Relaxed structures: amorphous Al67Hf27Y6 oxide

A learned potential made each cell by melting and quenching, and DFT then relaxed it at 0 K.

A cell of the glass, with its volume free (Al26Hf10O62Y2), relaxed in r2SCAN+rVV10:
100
Lattice="10.4462 0 0 0 10.4462 0 0 0 10.4462" pbc="T T T"
O 4.22 9.206 0.085
O 8.533 3.738 0.164
O 3.176 1.808 0.367
Hf 6.174 5.189 0.526
O 0.109 5.656 0.485
Hf 5.566 0.489 0.599
O 7.914 6.431 0.559
O 9.658 8.539 0.605
O 1.479 9.693 0.681
Al 1.766 6.036 0.796
Al 3.409 3.461 0.888
Al 8.699 2.184 1.05
O 5.112 3.632 1.27
Al 4.687 8.178 1.443
Hf 7.853 8.474 1.438
O 7.098 1.62 1.492
O 5.417 6.622 1.737
Hf 9.124 5.11 1.823
Al 0.066 9.728 1.776
O 0.662 1.173 1.909
O 6.01 9.218 2.032
O 9.36 3.135 2.429
O 2.478 3.528 2.382
O 7.161 4.689 2.355
O 2.238 6.502 2.396
O 4.889 0.958 2.545
O 8.825 9.889 2.587
O 3.674 8.827 2.727
O 8.136 7.238 3.047
Al 1.66 2.112 3.057
Hf 5.943 2.681 3.076
O 10.196 5.84 3.343
Al 2.323 7.971 3.333
O 0.86 8.981 3.31
Al 5.071 9.79 3.485
Hf 6.511 6.143 3.788
O 2.325 0.858 4.118
O 5.389 4.567 4.092
Y 1.79 4.975 4.051
Al 9.495 2.608 4.174
O 0.763 3.101 4.224
O 7.589 2.317 4.253
O 5.407 7.649 4.32
Al 9.308 7.033 4.445
O 6.604 10.047 4.367
Al 8.36 10.279 4.367
O 9.896 0.822 4.505
Al 0.941 10.285 4.54
O 4.626 2.393 4.668
O 2.604 7.301 4.998
O 4.29 9.862 5.18
O 8.022 5.989 5.259
O 9.142 8.739 5.258
Al 3.653 1.133 5.43
Al 4.813 4.011 5.653
O 0.113 6.134 5.742
O 9.138 3.439 5.775
O 3.045 4.308 5.768
Hf 4.503 7.838 6.056
O 1.358 9.499 6.093
Al 6.077 10.387 6.059
O 7.777 0.596 6.173
Al 7.703 2.402 6.176
Al 9.187 5.099 6.285
O 2.382 1.673 6.588
O 6.214 3.334 6.648
O 5.253 5.959 6.562
O 4.968 1.074 6.842
Hf 1.471 7.287 6.761
Al 9.513 9.362 6.922
O 5.871 8.944 7.128
Al 1.508 0.377 7.336
O 10.236 0.481 7.474
Hf 2.256 3.534 7.558
O 3.246 7.662 7.708
O 10.395 8.048 7.768
O 1.874 5.573 7.932
O 8.186 2.338 8.04
Al 5.374 2.352 7.994
O 9.178 5.069 8.032
Al 6.098 5.929 8.115
O 4.029 3.46 8.247
O 8.352 9.66 8.254
O 7.366 7.124 8.396
Al 8.944 0.868 8.617
Al 6.888 8.793 8.575
O 2.163 10.301 8.841
O 1.124 2.52 8.856
Al 8.27 3.846 8.899
O 6.645 4.515 9.024
Al 3.208 6.2 9.032
O 5.84 1.489 9.412
O 4.934 6.261 9.44
Y 9.465 6.925 9.416
Al 2.579 9.022 9.968
O 2.228 7.304 10.079
O 6.816 9.337 10.241
O 9.518 1.138 10.278
Hf 1.37 1.187 10.347
O 2.856 4.892 10.436

A cell of the glass, with its volume free (Al25Hf10O62Y3), relaxed in r2SCAN+rVV10:
100
Lattice="10.3562 0 0 0 10.3562 0 0 0 10.3562" pbc="T T T"
Hf 5.284 4.909 0.12
O 1.593 8.291 0.149
O 3.948 3.319 0.151
O 6.908 3.468 0.198
O 8.965 9.194 0.247
Al 9.416 0.68 0.276
O 6.892 6.313 0.623
O 5.356 0.903 0.902
O 1.64 5.421 0.938
O 4.234 6.522 0.882
O 2.765 0.624 0.995
Al 6.855 1.809 0.966
O 1.534 3.079 1.335
Al 10.162 3.49 1.393
O 9.303 4.982 1.46
Hf 0.209 6.638 1.451
Al 1.938 9.445 1.636
O 3.767 8.873 1.717
O 0.381 0.245 1.774
O 8.222 0.809 1.751
Al 7.861 5.848 2.001
Al 4.142 0.328 2.178
O 5.149 4.63 2.29
Al 4.297 7.334 2.434
Y 3.004 4.436 2.523
O 8.697 7.327 2.471
O 0.927 8.22 2.609
O 6.89 2.6 2.718
Hf 1.532 1.646 2.923
O 3.662 2.164 2.937
O 9.911 2.642 2.867
Y 9.188 9.353 2.957
Al 8.396 1.902 3.159
O 3.043 6.51 3.356
O 2.567 10.244 3.422
Al 6.2 3.993 3.505
O 5.583 7.578 3.527
O 5.267 0.271 3.589
O 7.446 5.202 3.575
O 0.376 5.978 3.706
Al 1.606 7.236 3.972
O 1.755 3.503 4.099
Al 4.624 1.715 4.359
Al 5.546 9.082 4.426
O 7.321 9.088 4.367
O 8.665 0.936 4.549
O 0.928 1.185 4.862
O 5.513 3.143 4.945
Y 7.733 6.924 4.959
Al 0.159 4.942 5.105
O 1.694 8.374 5.247
Al 2.556 10.078 5.318
O 9.427 3.463 5.451
O 9.401 8.741 5.467
O 4.215 9.308 5.638
O 3.456 1.471 5.653
Al 8.085 10.01 5.694
Al 9.816 1.698 5.813
Hf 2.137 2.997 5.986
O 1.685 5.104 6.002
O 6.879 5.024 6.327
O 9.424 5.811 6.279
O 6.102 7.547 6.398
O 6.501 0.093 6.463
Al 0.505 8.739 6.484
Al 8.453 4.246 6.772
O 8.949 0.578 7.008
O 1.579 10.121 6.954
O 0.594 2.335 7.12
Hf 5.548 3.378 7.088
O 3.59 4.008 7.074
Hf 5.216 9.056 7.443
O 7.549 2.731 7.523
Al 2.587 5.625 7.505
Al 6.382 6.275 7.638
O 3.126 7.316 7.675
O 0.148 7.882 7.948
Al 7.306 0.836 7.996
Al 1.101 0.983 8.142
O 7.978 6.886 8.185
O 5.334 1.711 8.264
Al 9.776 6.14 8.251
O 8.918 4.527 8.48
O 5.811 4.8 8.492
O 1.084 5.216 8.503
O 6.872 9.514 8.7
O 2.314 2.039 8.909
O 5.517 7.409 8.941
O 3.928 9.62 9.01
O 0.243 0.104 9.35
Al 8.238 3.14 9.344
O 3.426 5.446 9.263
Hf 3.474 7.6 9.63
Al 0.091 8.66 9.558
Hf 3.992 1.21 9.749
O 7.838 1.319 9.676
Hf 2.095 3.973 9.812
Hf 7.529 7.903 9.792
O 9.663 6.948 10.016
O 9.728 2.609 10.315

A cell of the glass, with its volume free (Al26Hf11O64Y2), relaxed in r2SCAN+rVV10:
103
Lattice="10.5307 0 0 0 10.5307 0 0 0 10.5307" pbc="T T T"
Al 2.496 9.038 0.044
Hf 1.013 3.454 0.309
O 6.233 0.071 0.358
Al 4.622 0.797 0.358
O 8.514 5.176 0.488
O 9.568 8.315 0.601
O 3.126 0.044 0.846
Al 5.618 7.386 1.234
Al 8.773 3.622 1.352
Al 6.066 4.41 1.523
O 3.559 5.435 1.527
O 7.036 8.378 1.475
O 1.514 8.813 1.612
O 8.845 0.221 1.729
Hf 8.61 6.881 1.746
O 4.642 1.847 1.777
O 2.346 2.938 1.834
Al 7.253 10.101 1.77
O 7.216 3.105 1.868
O 4.171 8.062 1.903
O 6.511 6.035 2.034
O 0.192 6.404 2.132
Al 2.694 1.149 2.176
Hf 2.234 6.983 2.177
Hf 10.343 9.658 2.334
O 0.871 0.939 2.372
O 10.277 3.535 2.388
Al 3.308 4.163 2.803
O 5.193 4.177 3.096
O 9.048 8.232 3.202
O 6.494 0.169 3.27
Hf 5.916 2.166 3.348
O 8.655 5.462 3.34
Al 10.488 5.141 3.371
O 1.896 5.214 3.449
Al 0.289 2.174 3.533
O 3.39 0.509 3.689
Y 4.467 9.153 3.748
O 2.578 7.938 4.038
O 3.248 3.368 4.42
Hf 6.687 5.368 4.378
O 10.367 9.89 4.429
O 6.047 7.323 4.518
O 7.297 3.27 4.588
O 9.572 1.793 4.756
O 1.49 1.751 4.853
Al 9.356 8.515 4.874
O 0.195 4.278 4.978
Al 3.337 1.689 5.071
O 5.21 1.73 5.149
Al 2.019 4.415 5.225
Al 0.419 0.577 5.572
O 10.449 7.375 5.645
Y 7.088 0.605 5.778
Hf 8.928 3.509 5.848
O 3.018 5.834 5.76
O 7.941 8.989 5.782
O 5.308 9.651 5.792
O 8.11 5.454 5.904
Hf 2.135 7.629 5.975
Al 6.35 8.222 6
O 5.69 5.216 6.227
O 1.587 9.647 6.36
O 3.232 1.165 6.842
O 2.44 3.814 6.894
Al 4.074 4.915 6.949
O 8.197 1.979 6.982
O 3.718 8.23 7.08
O 0.063 0.884 7.305
Al 7.139 5.862 7.381
Al 10.068 7.169 7.363
O 6.192 7.415 7.582
Hf 4.344 10.194 7.629
O 1.198 6.741 7.737
O 9.635 3.847 7.849
Al 0.789 9.909 7.86
O 6.307 10.484 7.915
O 4.73 3.537 7.99
O 9.949 8.79 8.001
O 8.776 6.46 8.226
Hf 2.941 2.574 8.347
O 3.708 5.942 8.456
Hf 9.43 1.991 8.639
Al 4.613 7.498 8.591
O 7.252 4.681 8.651
Al 6.12 3.455 9.061
O 4.261 1.244 9.233
Al 9.057 5.008 9.232
Al 1.781 5.946 9.184
O 3.956 9.07 9.348
O 8.798 0.097 9.432
Al 7.077 0.462 9.393
O 1.184 2.147 9.366
O 7.254 2.179 9.389
O 1.09 9.698 9.58
Al 9.811 9.217 9.714
O 2.629 4.287 9.809
O 0.303 5.144 9.844
O 5.222 6.804 10.177
Al 4.05 5.386 10.292
O 2.353 7.107 10.449
O 9.579 2.875 10.517
O 5.323 4.116 10.522

A cell of the glass, with its volume free (Al26Hf10O62Y2), relaxed in r2SCAN+rVV10:
100
Lattice="10.3829 0 0 0 10.3829 0 0 0 10.3829" pbc="T T T"
O 2.139 0.508 0.173
Hf 7.302 2.306 0.225
Al 5.112 6.475 0.172
Hf 3.288 9.152 0.157
O 2.122 7.45 0.4
O 5.359 2.439 0.638
O 1.895 4.37 0.583
O 4.994 8.165 0.609
O 7.867 0.484 0.685
O 6.721 6.103 0.733
O 9.758 6.229 0.806
Hf 6.879 9.208 0.847
O 8.209 4.005 1.048
O 0.335 2.285 1.106
O 4.134 5.356 1.245
O 3.15 2.176 1.645
O 0.265 8.65 1.561
Al 1.619 1.229 1.714
Y 10.33 4.354 1.942
Al 3.197 3.982 2.043
Al 9.507 7.407 2.115
O 5.552 10.376 2.057
O 3.03 9.396 2.235
Y 6.385 4.711 2.37
Al 5.272 1.762 2.524
O 6.993 2.359 2.511
O 8.008 8.351 2.512
Al 1.409 8.963 2.937
O 4.696 3.437 3.071
O 1.843 4.053 3.197
O 1.266 0.435 3.253
Al 4.453 9.68 3.324
O 10.013 6.271 3.39
O 5.148 7.97 3.475
Al 8.725 9.57 3.675
O 9.014 3.863 3.793
O 7.349 6.023 3.844
O 1.973 7.461 3.792
O 9.06 0.893 3.875
Al 8.06 2.374 3.914
O 4.67 1.041 4.138
Al 6.717 7.629 4.144
O 10.243 8.781 4.124
O 4.589 5.522 4.46
Al 8.869 5.467 4.536
O 7.31 9.317 4.626
Al 0.308 0.808 4.682
Hf 3.673 7.274 4.849
Al 1.595 3.852 4.908
Al 0.587 7.142 4.969
O 3.784 9.324 5.023
O 6.836 2.803 5.093
O 0.5 2.467 5.232
Hf 4.932 3.669 5.16
O 1.212 5.412 5.611
O 3.041 3.321 5.711
Al 4.317 0.489 5.85
O 9.446 6.502 5.869
O 6.468 7.455 5.964
O 0.398 10.353 6.233
Al 6.954 9.127 6.293
O 1.767 7.848 6.403
O 8.616 1.428 6.666
O 5.981 4.575 6.708
O 4.879 2.165 6.798
O 9.003 3.975 6.839
O 4.141 6.734 6.771
O 5.622 10.087 6.835
O 2.808 0.67 6.881
Al 10.084 2.516 6.882
Al 5.825 6.25 7.114
Hf 7.113 2.832 7.221
Al 1.741 9.538 7.234
Al 3.029 2.429 7.281
Hf 0.051 5.363 7.395
O 8.321 9.155 7.363
O 1.209 3.435 7.501
Al 9.567 0.058 7.588
Al 2.883 7.125 7.896
Al 5.774 0.097 8.541
O 10.234 1.53 8.485
O 6.819 6.555 8.547
O 2.893 8.783 8.509
O 0.338 9.294 8.518
O 9.333 6.738 8.554
O 6.832 1.451 8.72
O 1.512 6.229 8.699
Al 7.903 8.005 8.669
O 7.311 3.798 9.043
O 3.014 2.647 9.063
O 3.98 6.231 9.219
O 6.551 9.083 9.194
O 10.012 4.316 9.351
Hf 0.947 2.831 9.581
O 4.509 0.271 9.701
Hf 8.219 5.381 9.843
Hf 0.236 7.825 9.9
Al 2.603 5.809 10.272
O 8.593 8.287 10.297
Al 3.794 1.735 10.361

A cell of the glass, with its volume free (Al25Hf10O62Y3), relaxed in r2SCAN+rVV10:
100
Lattice="10.4773 0 0 0 10.4773 0 0 0 10.4773" pbc="T T T"
O 9.339 7.044 0.027
Al 10.435 5.609 0.191
Y 5.372 5.635 0.355
O 3.929 7.312 0.517
O 1.302 6.632 0.568
O 7.848 3.543 0.823
Hf 0.57 8.706 0.776
Al 7.935 7.323 1.055
Hf 6.737 10.052 1.06
O 5.801 1.431 1.166
Al 4.003 8.962 1.173
Al 4.154 2.059 1.343
O 4.754 3.836 1.348
O 0.757 2.136 1.448
O 2.268 9.263 1.553
O 10.347 4.659 1.699
O 7.483 5.893 1.94
O 8.247 8.783 1.905
Al 6.966 2.45 1.998
O 3.826 0.46 2.336
O 7.857 0.862 2.281
Al 8.659 4.509 2.257
O 10.447 10.185 2.27
O 5.357 9.002 2.381
Hf 1.823 0.594 2.638
O 2.926 2.824 2.578
Al 1.23 3.512 2.558
O 0.054 7.626 2.768
Al 4.348 4.045 3.128
O 8.319 3.077 3.224
O 4.695 5.873 3.251
O 5.927 3.132 3.396
Al 9.304 8.787 3.374
Hf 9.4 1.272 3.515
O 1.621 5.009 3.527
Al 0.248 6.137 3.647
Al 4.669 10.079 3.762
O 0.706 2.368 3.943
O 9.173 5.337 3.89
Y 6.955 6.306 4.167
Al 4.101 7.093 4.413
O 3.531 8.751 4.373
O 1.616 0.069 4.507
O 9.352 10.101 4.542
O 8.252 7.921 4.566
Al 7.118 2.977 4.751
O 3.626 3.865 4.837
O 3.828 0.936 4.899
O 6.019 10.25 4.923
O 8.369 1.81 5.332
Al 2.111 4.991 5.286
O 7.41 4.575 5.461
O 0.462 6.023 5.479
Hf 2.172 1.901 5.596
O 5.478 7.025 5.57
O 3.092 6.376 5.695
Al 9.147 4.991 5.752
Al 2.546 9.518 5.793
O 5.955 2.377 5.931
Y 7.812 9.639 6.036
Al 5.066 0.76 6.203
Al 4.665 3.458 6.205
O 1.717 3.784 6.5
O 1.297 8.502 6.594
O 9.75 3.632 6.789
Al 4.482 6.343 6.851
O 4.02 9.748 6.928
O 1.687 0.569 6.95
Al 8.902 2.097 7.004
O 9.011 6.192 7.042
Al 0.243 7.078 6.996
O 3.745 2.182 7.068
O 9.364 0.456 7.36
O 4.64 4.702 7.375
O 6.18 0.376 7.579
O 6.863 8.236 7.624
Al 0.579 4.182 7.954
O 9.677 8.293 8.012
Hf 0.471 9.896 8.07
O 1.142 5.943 8.15
O 4.217 7.36 8.249
Hf 5.245 9.148 8.433
O 7.991 2.558 8.472
Hf 8.092 7.091 8.628
Al 6.691 1.428 8.921
Hf 3.626 3.153 8.902
O 1.388 2.953 8.958
O 5.442 2.596 9.266
O 7.157 5.375 9.296
O 9.814 4.527 9.423
O 1.537 8.561 9.414
Hf 2.606 6.813 9.5
Al 8.127 3.933 9.576
O 3.471 4.983 9.702
O 7.406 0.106 9.808
O 0.487 0.224 9.974
Al 1.252 1.784 10.265
O 6.771 7.81 10.341
O 4.811 9.768 10.287
O 3.049 1.826 10.436

A cell of the glass, with its volume free (Al26Hf11O64Y2), relaxed in r2SCAN+rVV10:
103
Lattice="10.4897 0 0 0 10.4897 0 0 0 10.4897" pbc="T T T"
Hf 8.117 2.322 0.08
O 10.1 1.497 0.469
O 6.641 6.994 0.471
Hf 8.779 7.134 0.536
O 6.396 1.333 0.58
Hf 1.437 6.208 0.609
O 0.143 8.399 0.625
Al 0.305 10.288 0.721
Hf 1.433 2.6 1.029
O 0.318 4.364 1.028
Al 3.934 4.723 0.987
O 1.841 0.571 1.268
O 4.453 8.161 1.313
Al 3.089 9.796 1.302
O 4.452 0.349 1.548
O 3.34 3.1 1.707
Al 6.23 8.09 1.803
O 8.317 3.267 1.888
O 8.046 8.53 1.879
O 2.994 5.885 1.979
O 5.3 4.49 2.247
O 0.159 6.527 2.242
O 2.179 8.518 2.198
Al 6.05 0.539 2.26
O 8.275 5.759 2.389
O 10.255 9.913 2.467
O 7.84 0.836 2.585
Al 0.452 8.264 2.6
Al 3.523 7.411 2.655
Hf 9.853 4.532 2.776
O 0.796 2.818 2.916
Al 4.451 3.136 3.03
Al 6.689 5.317 3
Al 8.598 9.828 2.975
O 6.032 9.417 3.052
O 6.009 6.941 3.247
O 5.639 1.901 3.356
Al 7.753 2.419 3.373
O 6.991 4.01 4.211
O 9.265 2.963 4.318
O 3.341 7.693 4.327
Al 0.451 1.912 4.362
Al 6.658 8.2 4.404
O 1.984 0.575 4.524
O 0.076 8.109 4.463
O 8.042 9.34 4.597
O 10.008 0.494 4.837
O 4.031 3.02 4.867
O 10.39 5.255 4.886
O 7.241 1.519 5.1
Al 5.513 1.873 5.212
Al 9.632 6.836 5.42
O 7.793 6.954 5.389
O 1.441 2.811 5.618
Hf 0.984 9.621 5.587
O 5.509 8.344 5.72
Al 2.789 1.485 5.789
O 4.515 0.638 5.977
Hf 7.937 3.366 5.955
Al 1.166 4.546 5.963
O 2.738 5.349 5.963
Hf 8.46 0.131 6.105
O 5.218 5.725 6.054
Hf 3.636 7.281 6.138
Al 4.215 4.315 6.172
O 5.897 2.993 6.66
Al 6.737 6.349 6.74
O 1.88 8.196 6.687
O 9.008 1.983 6.845
Al 5.246 9.685 6.838
O 7.889 4.973 7.125
O 9.986 6.686 7.135
O 10.036 9.751 7.078
O 2.091 0.614 7.188
O 6.918 9.966 7.367
O 0.897 4.324 7.747
O 3.762 3.672 7.79
O 4.224 8.61 7.784
Al 5.27 2.833 8.377
O 6.127 6.706 8.367
Y 10.337 1.401 8.497
Hf 9.496 5.106 8.466
Y 0.486 8.188 8.607
Al 2.271 3.779 8.729
Al 2.608 0.493 8.924
O 4.522 1.307 8.879
Al 7.534 9.617 9.064
O 9.279 3.232 9.151
O 8.336 0.665 9.308
O 1.907 2.163 9.372
O 8.655 8.323 9.354
O 0.957 10.214 9.429
O 6.37 3.629 9.478
O 10.458 6.313 9.737
O 2.53 7.281 9.716
Hf 4.548 7.748 9.658
Al 6.425 5.52 9.753
O 8.182 5.463 9.936
O 6.008 9.396 9.918
O 3.482 9.826 10.005
O 4.701 5.656 10.198
Al 5.061 0.38 10.316
O 2.443 4.487 10.31
